Relaxed structures from a DFT study of the reaction O-MoOCl3* + H2O → O-MoOCl2(OH)* + HCl (co-reactant's ligand exchange; following O-H* + MoOCl4 → O-MoOCl3* + HCl; the grafted Mo is bonded to one O of the surface) on α-cristobalite SiO2(101) with 4.9 single silanols per nm²

They can include metastable forms and reference structures, such as a clean host or a free molecule. Learned potentials proposed many of the starting structures, and made any amorphous part.

A slab (Cl3H17MoO66Si32), relaxed in r2SCAN+rVV10 with the first 40 atoms held:
119
Lattice="12.8567 0 0 -2.0524 12.6918 0 0 0 25" pbc="T T F"
H 7.08 2.814 6
H 3.353 5.987 6
H -0.375 9.16 6
H 8.755 12.333 6
H 1.73 0.184 6.474
H 10.859 3.357 6.474
H 7.132 6.53 6.474
H 3.405 9.703 6.474
O 5.86 1.102 7.332
O 2.133 4.275 7.332
O 11.262 7.448 7.332
O 7.535 10.621 7.332
Si 6.589 2.542 7.355
Si 2.862 5.715 7.355
Si -0.866 8.888 7.355
Si 8.264 12.061 7.355
Si 2.254 0.295 7.843
O 9.267 0.518 7.774
Si 11.383 3.467 7.843
O 5.539 3.691 7.774
Si 7.656 6.64 7.843
O 1.812 6.864 7.774
Si 3.929 9.813 7.843
O 10.941 10.037 7.774
O 0 2.816 7.898
O 9.129 5.989 7.898
O 5.402 9.162 7.898
O 1.675 12.335 7.898
Si 5.232 0.017 8.345
O 2.383 1.84 8.29
Si 1.505 3.19 8.345
O 11.512 5.013 8.29
Si 10.634 6.363 8.345
O 7.785 8.186 8.29
Si 6.907 9.536 8.345
O 4.058 11.358 8.29
O 7.806 2.577 8.414
O 4.078 5.75 8.414
O 0.351 8.923 8.414
O 9.481 12.096 8.414
Si 5.381 4.897 8.846
Si 1.65 8.065 8.85
Si 9.102 1.718 8.852
O 10.407 2.671 8.865
O 6.682 5.85 8.862
O 2.952 9.02 8.863
Si 10.778 11.237 8.854
O -0.775 12.193 8.864
O 5.243 0.634 9.836
O 1.531 3.803 9.841
O 10.673 6.988 9.83
O 6.941 10.181 9.82
O 8.869 1.154 10.346
O 1.453 7.482 10.342
O 5.199 4.345 10.351
O 10.581 10.665 10.353
O 5.468 8.542 11.24
Si 4.602 0.402 11.296
O 0.059 2.156 11.259
Si 0.856 3.562 11.285
O 9.222 5.338 11.273
Si 10.022 6.747 11.282
Si 6.281 9.944 11.266
O 1.746 11.692 11.316
O 3.597 1.631 11.616
O -0.138 4.787 11.62
O 9.012 7.962 11.604
O 5.276 11.158 11.602
Si 9.392 1.327 11.869
Si 5.709 4.565 11.87
Si 1.97 7.684 11.863
Si 11.073 10.846 11.886
O 10.858 0.673 12.004
O 7.16 3.907 12.097
O 3.441 7.051 12.058
O -0.313 10.217 12.092
O 2.094 9.248 12.242
O 9.529 2.886 12.275
O 5.842 6.124 12.276
O -1.668 12.409 12.293
O 5.774 0.432 12.407
Si 12.378 1.085 12.357
O 2.015 3.558 12.426
Si 8.71 4.269 12.384
O 11.183 6.745 12.409
Si 4.968 7.48 12.361
O 7.443 9.927 12.387
Si 1.225 10.6 12.403
Si 3.398 2.785 12.722
O 4.628 3.813 12.809
Si -0.333 5.917 12.771
O 0.941 6.904 12.835
Si 8.764 9.071 12.762
O 10.04 10.059 12.85
Si 5.04 12.257 12.77
O 8.369 0.552 12.852
O 12.52 1.799 13.803
O 5.229 8.101 13.844
O 9.011 4.853 13.873
O 1.496 11.151 13.902
H 4.919 8.996 14.031
H 8.769 5.765 14.074
O 3.298 2.066 14.184
O -0.472 5.213 14.233
O 8.518 8.307 14.177
O 4.802 11.463 14.169
H 11.514 4.835 14.413
H 0.814 11.635 14.389
H 0.069 1.293 14.524
H 7.598 8.301 14.469
H 3.953 11.615 14.6
H 0.976 3.61 14.814
O 1.436 3.37 15.633
Cl 1.571 0.222 15.774
Mo 3.266 1.926 16.033
Cl 4.481 3.859 16.224
O 4.477 0.825 16.311
H 1.087 3.939 16.326
Cl 2.459 2.219 18.17

A slab (Cl3H17MoO66Si32), relaxed in r2SCAN+rVV10 with the first 40 atoms held:
119
Lattice="12.8567 0 0 -2.0524 12.6918 0 0 0 25" pbc="T T F"
H 7.08 2.814 6
H 3.353 5.987 6
H -0.375 9.16 6
H 8.755 12.333 6
H 1.73 0.184 6.474
H 10.859 3.357 6.474
H 7.132 6.53 6.474
H 3.405 9.703 6.474
O 5.86 1.102 7.332
O 2.133 4.275 7.332
O 11.262 7.448 7.332
O 7.535 10.621 7.332
Si 6.589 2.542 7.355
Si 2.862 5.715 7.355
Si -0.866 8.888 7.355
Si 8.264 12.061 7.355
Si 2.254 0.295 7.843
O 9.267 0.518 7.774
Si 11.383 3.467 7.843
O 5.539 3.691 7.774
Si 7.656 6.64 7.843
O 1.812 6.864 7.774
Si 3.929 9.813 7.843
O 10.941 10.037 7.774
O 0 2.816 7.898
O 9.129 5.989 7.898
O 5.402 9.162 7.898
O 1.675 12.335 7.898
Si 5.232 0.017 8.345
O 2.383 1.84 8.29
Si 1.505 3.19 8.345
O 11.512 5.013 8.29
Si 10.634 6.363 8.345
O 7.785 8.186 8.29
Si 6.907 9.536 8.345
O 4.058 11.358 8.29
O 7.806 2.577 8.414
O 4.078 5.75 8.414
O 0.351 8.923 8.414
O 9.481 12.096 8.414
Si 9.106 1.721 8.844
Si 5.38 4.894 8.849
Si 10.776 11.24 8.844
O 10.409 2.673 8.864
O 6.68 5.851 8.863
Si 1.646 8.064 8.851
O 2.952 9.017 8.866
O -0.771 12.187 8.866
O 1.559 3.815 9.832
O 10.662 7.013 9.82
O 6.933 10.155 9.838
O 5.259 0.605 9.853
O 8.906 1.131 10.331
O 5.212 4.315 10.346
O 1.417 7.491 10.343
O 10.535 10.674 10.334
O 0.203 2.074 11.235
O 9.311 5.286 11.236
Si 4.67 0.331 11.328
Si 0.943 3.511 11.289
Si 10.055 6.722 11.284
O 5.523 8.478 11.279
Si 6.334 9.878 11.308
O 1.869 11.589 11.345
O 3.635 1.514 11.7
O -0.105 4.676 11.665
O 9.015 7.888 11.679
O 5.325 11.078 11.707
Si 9.501 1.319 11.822
Si 11.104 10.806 11.838
O 10.963 0.652 11.944
Si 5.761 4.498 11.86
O 3.45 6.976 11.947
Si 1.97 7.606 11.859
O -0.286 10.133 11.906
O 7.231 3.864 12.037
O 9.635 2.874 12.222
Si 12.482 1.036 12.339
O 5.859 6.055 12.277
Si 4.96 7.391 12.346
O 2.099 9.156 12.327
O -1.574 12.349 12.306
O 5.856 0.368 12.432
O 2.122 3.527 12.4
Si 8.77 4.235 12.35
O 11.254 6.733 12.366
O 7.509 9.874 12.415
Si 1.215 10.506 12.357
O 8.492 0.55 12.823
Si 3.463 2.712 12.772
O 4.731 3.699 12.813
Si -0.327 5.836 12.776
O 0.978 6.792 12.838
Si 8.839 9.034 12.817
O 10.105 10.039 12.837
Si 5.161 12.264 12.791
O -0.268 1.757 13.787
O 8.895 4.876 13.833
O 5.097 7.962 13.859
O 1.243 11.093 13.879
H 4.569 8.723 14.113
H 9.781 4.985 14.2
O -0.706 5.171 14.207
O 3.312 2.075 14.256
O 8.725 8.427 14.305
H 0.436 11.482 14.251
O 4.94 11.676 14.302
H -0.314 4.319 14.427
H 0.216 1.296 14.491
H 8.126 7.691 14.457
H 5.736 11.433 14.783
H 2.227 12.063 14.955
H 5.59 0.065 15.384
O 4.646 0.021 15.588
Cl 1.631 0.238 15.852
Mo 3.371 1.9 16.121
Cl 5.435 2.889 16.163
O 2.388 3.177 16.521
Cl 3.645 1.073 18.243

A slab (Cl3H17MoO66Si32), relaxed in r2SCAN+rVV10 with the first 40 atoms held:
119
Lattice="12.8567 0 0 -2.0524 12.6918 0 0 0 25" pbc="T T F"
H 7.08 2.814 6
H 3.353 5.987 6
H -0.375 9.16 6
H 8.755 12.333 6
H 1.73 0.184 6.474
H 10.859 3.357 6.474
H 7.132 6.53 6.474
H 3.405 9.703 6.474
O 5.86 1.102 7.332
O 2.133 4.275 7.332
O 11.262 7.448 7.332
O 7.535 10.621 7.332
Si 6.589 2.542 7.355
Si 2.862 5.715 7.355
Si -0.866 8.888 7.355
Si 8.264 12.061 7.355
Si 2.254 0.294 7.843
O 9.266 0.518 7.774
Si 11.383 3.467 7.843
O 5.539 3.691 7.774
Si 7.656 6.64 7.843
O 1.812 6.864 7.774
Si 3.929 9.813 7.843
O 10.942 10.037 7.774
O 0 2.816 7.898
O 9.129 5.989 7.898
O 5.402 9.162 7.898
O 1.675 12.335 7.898
Si 5.232 0.017 8.345
O 2.383 1.84 8.29
Si 1.505 3.19 8.345
O 11.512 5.013 8.29
Si 10.634 6.363 8.345
O 7.785 8.186 8.29
Si 6.907 9.536 8.345
O 4.058 11.358 8.29
O 7.806 2.577 8.414
O 4.078 5.75 8.414
O 0.351 8.923 8.414
O 9.48 12.096 8.414
Si 9.102 1.719 8.848
Si 5.38 4.894 8.848
Si 10.775 11.237 8.846
O 10.41 2.668 8.866
O 6.681 5.848 8.864
Si 1.65 8.066 8.852
O 2.952 9.021 8.864
O -0.775 12.191 8.867
O 5.25 0.635 9.841
O 1.541 3.793 9.843
O 10.662 6.998 9.829
O 6.961 10.182 9.818
O 8.873 1.144 10.337
O 5.197 4.322 10.346
O 10.547 10.65 10.33
O 1.461 7.496 10.352
O 5.542 8.497 11.234
Si 4.666 0.382 11.322
Si 0.933 3.562 11.316
O 9.334 5.278 11.281
Si 10.056 6.725 11.3
Si 6.343 9.902 11.275
O 1.834 11.658 11.335
O 0.15 2.147 11.355
O 5.312 11.093 11.633
O 3.655 1.581 11.714
O -0.078 4.764 11.666
O 9.013 7.895 11.678
Si 9.45 1.303 11.839
Si 5.767 4.523 11.85
Si 11.108 10.796 11.836
O 10.916 0.633 11.923
Si 2.017 7.668 11.864
O -0.272 10.152 11.928
O 7.225 3.857 12.004
O 3.49 7.031 12.01
Si 12.425 1.008 12.344
O 9.613 2.852 12.265
O 5.891 6.079 12.251
Si 5.021 7.434 12.343
O 2.136 9.227 12.288
O -1.6 12.355 12.259
O 5.857 0.393 12.414
O 2.123 3.585 12.417
Si 8.754 4.224 12.371
O 11.248 6.751 12.394
O 7.51 9.902 12.385
Si 1.224 10.559 12.356
O 8.447 0.529 12.843
Si 3.471 2.776 12.784
O 4.737 3.762 12.835
Si -0.287 5.918 12.789
Si 8.823 9.049 12.809
O 10.114 10.024 12.835
Si 5.128 12.221 12.771
O 1.006 6.884 12.852
O 5.252 8.029 13.836
O 12.549 1.471 13.904
O 8.808 4.839 13.864
O 1.149 11.158 13.869
H 5.007 8.941 14.031
H 12.308 2.36 14.183
O -0.601 5.246 14.233
O 4.924 11.397 14.159
O 3.282 2.148 14.271
H 9.654 5.088 14.25
O 8.663 8.441 14.293
H 1.959 11.396 14.341
H 7.844 7.98 14.496
H 0.134 4.991 14.802
H 0.043 12.311 14.872
H 0.942 0.668 14.964
H 4.767 11.894 14.967
O 1.703 0.298 15.454
Cl 4.733 0.186 16.034
Mo 3.191 1.975 16.129
Cl 1.235 3.283 16.106
O 4.264 3.158 16.574
Cl 2.583 1.255 18.215

A slab (Cl3H15MoO65Si32), relaxed in r2SCAN+rVV10 with the first 40 atoms held:
116
Lattice="12.8567 0 0 -2.0524 12.6918 0 0 0 25" pbc="T T F"
H 7.08 2.814 6
H 3.353 5.987 6
H -0.375 9.16 6
H 8.755 12.333 6
H 1.73 0.184 6.474
H 10.859 3.357 6.474
H 7.132 6.53 6.474
H 3.405 9.703 6.474
O 5.86 1.102 7.332
O 2.133 4.275 7.332
O 11.262 7.448 7.332
O 7.535 10.621 7.332
Si 6.589 2.542 7.355
Si 2.862 5.715 7.355
Si -0.866 8.888 7.355
Si 8.264 12.061 7.355
Si 2.254 0.294 7.843
O 9.266 0.518 7.774
Si 11.383 3.467 7.843
O 5.539 3.691 7.774
Si 7.656 6.64 7.843
O 1.812 6.864 7.774
Si 3.929 9.813 7.843
O 10.942 10.037 7.774
O 0 2.816 7.898
O 9.129 5.989 7.898
O 5.402 9.162 7.898
O 1.675 12.335 7.898
Si 5.232 0.017 8.345
O 2.383 1.84 8.29
Si 1.505 3.19 8.345
O 11.512 5.013 8.29
Si 10.634 6.363 8.345
O 7.785 8.186 8.29
Si 6.907 9.536 8.345
O 4.058 11.358 8.29
O 7.806 2.577 8.414
O 4.078 5.75 8.414
O 0.351 8.923 8.414
O 9.48 12.096 8.414
Si 9.103 1.719 8.848
Si 5.379 4.895 8.847
O 10.409 2.67 8.866
O 6.682 5.848 8.865
Si 1.649 8.066 8.851
O 2.953 9.02 8.864
Si 10.776 11.237 8.851
O -0.774 12.192 8.864
O 5.251 0.634 9.843
O 1.542 3.807 9.837
O 10.657 6.994 9.831
O 6.96 10.176 9.82
O 8.873 1.145 10.338
O 5.194 4.324 10.348
O 1.453 7.486 10.345
O 10.56 10.658 10.339
O 5.531 8.493 11.236
Si 4.661 0.357 11.318
O 0.14 2.13 11.295
Si 0.906 3.549 11.293
O 9.301 5.288 11.279
Si 10.039 6.729 11.296
Si 6.333 9.898 11.273
O 1.835 11.636 11.316
O 5.299 11.092 11.618
O 3.644 1.557 11.714
O -0.105 4.748 11.654
O 9.007 7.907 11.672
Si 9.449 1.308 11.84
O 10.911 0.643 11.938
Si 5.753 4.524 11.854
Si 2.003 7.66 11.858
Si -1.746 10.819 11.854
O 7.206 3.855 12.028
O 3.475 7.019 12.005
O -0.276 10.163 11.959
O 9.599 2.861 12.263
O 5.871 6.076 12.269
Si 5.001 7.434 12.345
O 2.124 9.214 12.281
O -1.61 12.377 12.266
O 5.843 0.373 12.423
Si 12.425 1.034 12.354
O 2.098 3.571 12.4
Si 8.739 4.23 12.373
O 11.226 6.736 12.396
O 7.493 9.902 12.389
Si 1.228 10.561 12.376
Si 3.447 2.771 12.745
O 8.435 0.537 12.839
O 4.712 3.753 12.83
Si -0.305 5.904 12.777
O 0.991 6.864 12.839
Si 8.818 9.062 12.806
O 10.1 10.04 12.836
Si 5.129 12.216 12.762
O 5.221 8.036 13.837
O 12.557 1.594 13.869
O 8.805 4.846 13.867
O 1.195 11.165 13.873
H 4.987 8.954 14.017
H 12.174 2.448 14.088
H 9.652 5.127 14.229
O -0.611 5.227 14.222
O 4.952 11.381 14.151
O 3.245 2.151 14.261
O 8.656 8.443 14.287
H 1.992 11.481 14.308
H 7.838 7.974 14.476
H 0.134 5.002 14.79
H 5.019 11.854 14.983
Cl 4.899 0.446 15.971
Mo 3.42 2.254 16.085
Cl 1.476 3.536 16.135
O 4.505 3.434 16.479
Cl 2.636 1.284 17.997

A slab (Cl2H16MoO66Si32), relaxed in r2SCAN+rVV10 with the first 40 atoms held:
117
Lattice="12.8567 0 0 -2.0524 12.6918 0 0 0 25" pbc="T T F"
H 7.08 2.814 6
H 3.353 5.987 6
H -0.375 9.16 6
H 8.755 12.333 6
H 1.73 0.184 6.474
H 10.859 3.357 6.474
H 7.132 6.53 6.474
H 3.405 9.703 6.474
O 5.86 1.102 7.332
O 2.133 4.275 7.332
O 11.262 7.448 7.332
O 7.535 10.621 7.332
Si 6.589 2.542 7.355
Si 2.862 5.715 7.355
Si -0.866 8.888 7.355
Si 8.264 12.061 7.355
Si 2.254 0.295 7.843
O 9.267 0.518 7.774
Si 11.383 3.467 7.843
O 5.539 3.691 7.774
Si 7.656 6.64 7.843
O 1.812 6.864 7.774
Si 3.929 9.813 7.843
O 10.941 10.037 7.774
O 0 2.816 7.898
O 9.129 5.989 7.898
O 5.402 9.162 7.898
O 1.675 12.335 7.898
Si 5.232 0.017 8.345
O 2.383 1.84 8.29
Si 1.505 3.19 8.345
O 11.512 5.013 8.29
Si 10.634 6.363 8.345
O 7.785 8.186 8.29
Si 6.907 9.536 8.345
O 4.058 11.358 8.29
O 7.806 2.577 8.414
O 4.078 5.75 8.414
O 0.351 8.923 8.414
O 9.481 12.096 8.414
Si 9.102 1.72 8.845
O 10.409 2.67 8.865
Si 5.379 4.893 8.854
O 6.681 5.848 8.863
Si 1.649 8.065 8.857
O 2.953 9.019 8.865
Si 10.777 11.239 8.856
O -0.771 12.188 8.865
O 5.249 0.635 9.833
O 1.565 3.81 9.834
O 10.669 7 9.824
O 6.929 10.175 9.825
O 8.856 1.149 10.333
O 5.2 4.329 10.358
O 1.449 7.507 10.362
O 10.56 10.687 10.359
O 0.123 2.101 11.192
O 9.245 5.292 11.215
O 5.505 8.463 11.213
Si 4.623 0.377 11.292
Si 0.901 3.518 11.273
Si 10.017 6.716 11.266
Si 6.282 9.882 11.268
O 1.787 11.651 11.298
O 3.599 1.572 11.645
O -0.128 4.716 11.608
O 8.989 7.907 11.621
O 5.243 11.063 11.646
Si 9.407 1.328 11.842
Si 5.691 4.521 11.892
Si 1.925 7.667 11.904
Si 11.049 10.852 11.896
O 10.875 0.683 11.953
O 7.165 3.911 12.118
O 3.413 7.079 12.103
O -0.332 10.224 12.064
Si 12.388 1.098 12.326
O 9.538 2.881 12.261
O 5.79 6.079 12.305
O -1.689 12.404 12.341
O 5.814 0.405 12.383
O 2.04 3.509 12.427
Si 8.717 4.268 12.364
O 11.184 6.72 12.385
Si 4.954 7.457 12.368
O 2.011 9.219 12.354
O 7.444 9.899 12.387
Si 1.198 10.612 12.389
Si 5.078 12.234 12.744
O 8.399 0.529 12.82
Si 3.396 2.705 12.78
O 4.644 3.724 12.833
Si -0.368 5.836 12.754
O 0.905 6.833 12.842
Si 8.757 9.033 12.764
O 10.025 10.034 12.844
O 12.481 1.902 13.734
O 8.941 4.967 13.818
O 5.131 8.196 13.811
O 1.408 11.36 13.825
O 3.242 1.985 14.231
H -0.433 4.179 14.248
H 9.837 4.909 14.178
O -0.721 5.097 14.159
H 6.019 8.17 14.193
O 8.404 8.318 14.181
O 4.846 11.584 14.23
H 8.733 7.424 14.325
H 4.758 10.625 14.296
H 0.116 1.473 14.456
H 1.288 10.856 14.643
H 3.808 12.609 15.048
O 5.366 0.708 15.393
Mo 3.587 0.927 15.742
Cl 1.312 0.297 15.759
Cl 1.743 11.535 16.865
O 3.603 2.02 16.984

A slab (Cl2H16MoO66Si32), relaxed in r2SCAN+rVV10 with the first 40 atoms held:
117
Lattice="12.8567 0 0 -2.0524 12.6918 0 0 0 25" pbc="T T F"
H 7.08 2.814 6
H 3.353 5.987 6
H -0.375 9.16 6
H 8.755 12.333 6
H 1.73 0.184 6.474
H 10.859 3.357 6.474
H 7.132 6.53 6.474
H 3.405 9.703 6.474
O 5.86 1.102 7.332
O 2.133 4.275 7.332
O 11.262 7.448 7.332
O 7.535 10.621 7.332
Si 6.589 2.542 7.355
Si 2.862 5.715 7.355
Si -0.866 8.888 7.355
Si 8.264 12.061 7.355
Si 2.254 0.295 7.843
O 9.267 0.518 7.774
Si 11.383 3.467 7.843
O 5.539 3.691 7.774
Si 7.656 6.64 7.843
O 1.812 6.864 7.774
Si 3.929 9.813 7.843
O 10.941 10.037 7.774
O 0 2.816 7.898
O 9.129 5.989 7.898
O 5.402 9.162 7.898
O 1.675 12.335 7.898
Si 5.232 0.017 8.345
O 2.383 1.84 8.29
Si 1.505 3.19 8.345
O 11.512 5.013 8.29
Si 10.634 6.363 8.345
O 7.785 8.186 8.29
Si 6.907 9.536 8.345
O 4.058 11.358 8.29
O 7.806 2.577 8.414
O 4.078 5.75 8.414
O 0.351 8.923 8.414
O 9.481 12.096 8.414
Si 5.38 4.895 8.85
Si 10.776 11.24 8.844
Si 9.105 1.718 8.852
O 10.409 2.672 8.863
O 6.681 5.849 8.863
Si 1.648 8.065 8.851
O 2.951 9.021 8.866
O -0.772 12.188 8.867
O 5.24 0.639 9.839
O 1.543 3.807 9.834
O 10.66 7.007 9.823
O 6.954 10.169 9.826
O 8.912 1.131 10.344
O 1.441 7.492 10.348
O 10.537 10.671 10.333
O 5.202 4.327 10.351
O 5.538 8.481 11.248
Si 4.664 0.36 11.317
O 0.174 2.094 11.282
Si 0.923 3.526 11.293
O 9.337 5.275 11.264
Si 10.057 6.723 11.292
Si 6.342 9.886 11.287
O 1.838 11.627 11.302
O 3.629 1.531 11.736
O -0.113 4.703 11.659
O 9.008 7.884 11.679
O 5.313 11.072 11.658
Si 11.104 10.803 11.837
Si 9.466 1.301 11.858
Si 5.758 4.518 11.862
Si 1.989 7.618 11.865
O -0.276 10.149 11.902
O 10.94 0.653 12
O 7.223 3.877 12.026
O 3.471 7.003 11.987
O 9.602 2.856 12.263
O 5.859 6.069 12.29
O 2.102 9.176 12.321
Si 1.23 10.529 12.316
O -1.585 12.348 12.304
O 5.858 0.378 12.398
Si 12.465 1.03 12.37
O 2.116 3.567 12.389
Si 8.76 4.232 12.37
O 11.26 6.763 12.371
Si 4.99 7.427 12.354
O 7.512 9.882 12.396
O 8.447 0.521 12.842
Si 3.453 2.757 12.773
O 4.73 3.723 12.826
Si -0.323 5.861 12.775
O 0.987 6.812 12.842
Si 8.831 9.037 12.813
O 10.116 10.021 12.833
Si 5.126 12.214 12.785
O -0.232 1.705 13.839
O 5.166 8.034 13.846
O 1.241 11.196 13.818
O 8.857 4.876 13.852
H 5.008 8.969 14.016
H 9.733 5.027 14.224
O -0.689 5.188 14.208
O 4.906 11.41 14.181
O 3.224 2.179 14.285
O 8.707 8.435 14.302
H -0.328 4.317 14.399
H 0.272 1.202 14.496
H 7.999 7.81 14.481
H 1.728 10.754 14.524
H -0.097 12.125 14.721
H 4.692 11.928 14.965
O 1.787 0.188 15.325
Cl 5.669 1.464 15.64
Mo 3.367 1.099 15.787
Cl 1.976 11.777 16.798
O 2.895 2.057 17.049

A slab (Cl2H16MoO66Si32), relaxed in r2SCAN+rVV10 with the first 40 atoms held:
117
Lattice="12.8567 0 0 -2.0524 12.6918 0 0 0 25" pbc="T T F"
H 7.08 2.814 6
H 3.353 5.987 6
H -0.375 9.16 6
H 8.755 12.333 6
H 1.73 0.184 6.474
H 10.859 3.357 6.474
H 7.132 6.53 6.474
H 3.405 9.703 6.474
O 5.86 1.102 7.332
O 2.133 4.275 7.332
O 11.262 7.448 7.332
O 7.535 10.621 7.332
Si 6.589 2.542 7.355
Si 2.862 5.715 7.355
Si -0.866 8.888 7.355
Si 8.264 12.061 7.355
Si 2.254 0.295 7.843
O 9.267 0.518 7.774
Si 11.383 3.467 7.843
O 5.539 3.691 7.774
Si 7.656 6.64 7.843
O 1.812 6.864 7.774
Si 3.929 9.813 7.843
O 10.941 10.037 7.774
O 0 2.816 7.898
O 9.129 5.989 7.898
O 5.402 9.162 7.898
O 1.675 12.335 7.898
Si 5.232 0.017 8.345
O 2.383 1.84 8.29
Si 1.505 3.19 8.345
O 11.512 5.013 8.29
Si 10.634 6.363 8.345
O 7.785 8.186 8.29
Si 6.907 9.536 8.345
O 4.058 11.358 8.29
O 7.806 2.577 8.414
O 4.078 5.75 8.414
O 0.351 8.923 8.414
O 9.481 12.096 8.414
Si 10.776 11.24 8.844
Si 9.105 1.718 8.852
O 10.409 2.672 8.864
Si 5.38 4.894 8.85
O 6.681 5.849 8.864
Si 1.648 8.065 8.852
O 2.951 9.021 8.866
O -0.771 12.188 8.867
O 5.244 0.638 9.838
O 1.546 3.806 9.835
O 10.658 7.003 9.825
O 6.954 10.17 9.825
O 8.906 1.13 10.342
O 10.537 10.676 10.336
O 5.198 4.327 10.351
O 1.443 7.497 10.352
O 5.542 8.474 11.243
Si 4.664 0.356 11.314
O 0.171 2.089 11.271
Si 0.922 3.521 11.291
O 9.334 5.274 11.272
Si 10.056 6.721 11.296
Si 6.34 9.882 11.284
O 1.838 11.623 11.295
O 3.627 1.527 11.727
O -0.114 4.698 11.656
O 9.01 7.886 11.682
O 5.307 11.066 11.654
Si 11.101 10.806 11.84
Si 9.46 1.297 11.855
Si 5.753 4.514 11.863
Si 1.985 7.621 11.872
O -0.279 10.155 11.909
O 10.934 0.65 11.991
O 7.219 3.872 12.024
O 3.469 7.012 11.998
O 9.596 2.851 12.262
O 5.853 6.064 12.295
O 2.091 9.177 12.337
Si 1.228 10.536 12.319
O -1.593 12.35 12.315
O 5.855 0.373 12.399
Si 12.456 1.034 12.364
O 2.111 3.555 12.392
Si 8.755 4.228 12.372
O 11.261 6.758 12.373
Si 4.993 7.427 12.355
O 7.509 9.883 12.393
O 8.444 0.513 12.839
Si 3.451 2.746 12.77
O 4.725 3.716 12.825
Si -0.323 5.853 12.776
O 0.984 6.807 12.843
Si 8.828 9.039 12.814
O 10.115 10.019 12.836
Si 5.122 12.207 12.782
O -0.253 1.724 13.828
O 5.185 8.041 13.843
O 1.248 11.226 13.812
O 8.842 4.861 13.858
H 5 8.972 14.013
H 9.714 5.036 14.23
O -0.682 5.174 14.206
O 4.905 11.4 14.177
O 3.227 2.154 14.278
O 8.694 8.438 14.303
H -0.358 4.281 14.369
H 0.249 1.227 14.492
H 7.926 7.895 14.501
H 1.664 10.749 14.54
H -0.192 12.148 14.687
H 4.664 11.917 14.955
O 1.714 0.206 15.3
Cl 5.631 1.379 15.675
Mo 3.319 1.071 15.781
Cl 1.848 11.744 16.827
O 2.851 2.047 17.031

A slab (Cl2H16MoO66Si32), relaxed in r2SCAN+rVV10 with the first 40 atoms held:
117
Lattice="12.8567 0 0 -2.0524 12.6918 0 0 0 25" pbc="T T F"
H 7.08 2.814 6
H 3.353 5.987 6
H -0.375 9.16 6
H 8.755 12.333 6
H 1.73 0.184 6.474
H 10.859 3.357 6.474
H 7.132 6.53 6.474
H 3.405 9.703 6.474
O 5.86 1.102 7.332
O 2.133 4.275 7.332
O 11.262 7.448 7.332
O 7.535 10.621 7.332
Si 6.589 2.542 7.355
Si 2.862 5.715 7.355
Si -0.866 8.888 7.355
Si 8.264 12.061 7.355
Si 2.254 0.294 7.843
O 9.266 0.518 7.774
Si 11.383 3.467 7.843
O 5.539 3.691 7.774
Si 7.656 6.64 7.843
O 1.812 6.864 7.774
Si 3.929 9.813 7.843
O 10.942 10.037 7.774
O 0 2.816 7.898
O 9.129 5.989 7.898
O 5.402 9.162 7.898
O 1.675 12.335 7.898
Si 5.232 0.017 8.345
O 2.383 1.84 8.29
Si 1.505 3.19 8.345
O 11.512 5.013 8.29
Si 10.634 6.363 8.345
O 7.785 8.186 8.29
Si 6.907 9.536 8.345
O 4.058 11.358 8.29
O 7.806 2.577 8.414
O 4.078 5.75 8.414
O 0.351 8.923 8.414
O 9.48 12.096 8.414
Si 5.38 4.895 8.85
Si 10.775 11.24 8.844
Si 9.105 1.717 8.853
O 10.409 2.672 8.864
O 6.681 5.849 8.864
Si 1.648 8.065 8.852
O 2.951 9.021 8.866
O -0.772 12.188 8.867
O 5.24 0.64 9.838
O 1.542 3.807 9.834
O 10.659 7.006 9.824
O 6.953 10.172 9.825
O 8.914 1.129 10.344
O 1.445 7.491 10.349
O 10.537 10.67 10.333
O 5.202 4.327 10.35
O 5.538 8.482 11.244
Si 4.661 0.362 11.316
O 0.171 2.098 11.287
Si 0.921 3.53 11.294
O 9.337 5.278 11.272
Si 10.057 6.726 11.294
Si 6.341 9.888 11.285
O 1.834 11.63 11.301
O 3.628 1.535 11.737
O -0.113 4.708 11.659
O 9.009 7.89 11.679
O 5.31 11.073 11.658
Si 11.104 10.803 11.837
Si 9.467 1.301 11.859
Si 5.76 4.519 11.86
Si 1.992 7.62 11.866
O -0.276 10.148 11.903
O 10.94 0.653 12.005
O 7.224 3.875 12.025
O 3.474 7.007 11.995
O 9.603 2.856 12.261
O 5.864 6.07 12.286
O 2.106 9.179 12.317
Si 1.229 10.53 12.315
O -1.584 12.348 12.301
O 5.855 0.378 12.398
Si 12.466 1.03 12.373
O 2.116 3.572 12.389
Si 8.76 4.231 12.373
O 11.262 6.769 12.371
Si 4.996 7.428 12.352
O 7.51 9.887 12.394
O 8.446 0.521 12.841
Si 3.453 2.762 12.773
O 4.73 3.728 12.825
Si -0.322 5.866 12.776
O 0.988 6.816 12.843
Si 8.829 9.041 12.812
O 10.116 10.022 12.835
Si 5.124 12.215 12.784
O -0.227 1.699 13.845
O 5.186 8.037 13.843
O 1.239 11.191 13.82
O 8.849 4.865 13.859
H 5.009 8.969 14.015
H 9.723 5.036 14.229
O -0.688 5.195 14.209
O 4.901 11.412 14.18
O 3.225 2.188 14.286
O 8.696 8.438 14.3
H -0.324 4.326 14.404
H 0.275 1.194 14.5
H 7.938 7.879 14.494
H 1.759 10.769 14.515
H -0.062 12.118 14.738
H 4.696 11.931 14.966
O 1.819 0.184 15.34
Cl 5.687 1.503 15.623
Mo 3.391 1.112 15.788
Cl 2.034 11.791 16.782
O 2.919 2.064 17.056
